Relaxed crystal structures

Mn2Fe3Al3 (Cm), relaxed in r2SCAN:
{"group": "Cm", "cell": {"a": 8.385, "b": 3.889, "c": 7.069, "beta": 115.08}, "sites": [["Mn", "2a", 0, 0, 0], ["Mn", "2a", 0.242, 0, 0.376], ["Fe", "2a", 0.2421, 0, 0.8678], ["Fe", "2a", 0.7365, 0, 0.6282], ["Fe", "2a", 0.7539, 0, 0.1202], ["Al", "2a", 0.4935, 0, 0.2387], ["Al", "2a", 0.4933, 0, 0.7583], ["Al", "2a", 0.987, 0, 0.4987]]}

Mn2Fe3Al3 (Cm), no spin, relaxed in r2SCAN:
{"group": "Cm", "cell": {"a": 7.859, "b": 4.006, "c": 6.64, "beta": 116.97}, "sites": [["Mn", "2a", 0, 0, 0], ["Mn", "2a", 0.2576, 0, 0.3187], ["Fe", "2a", 0.2415, 0, 0.905], ["Fe", "2a", 0.7248, 0, 0.647], ["Fe", "2a", 0.7564, 0, 0.0778], ["Al", "2a", 0.5363, 0, 0.245], ["Al", "2a", 0.456, 0, 0.7383], ["Al", "2a", 0.9991, 0, 0.495]]}
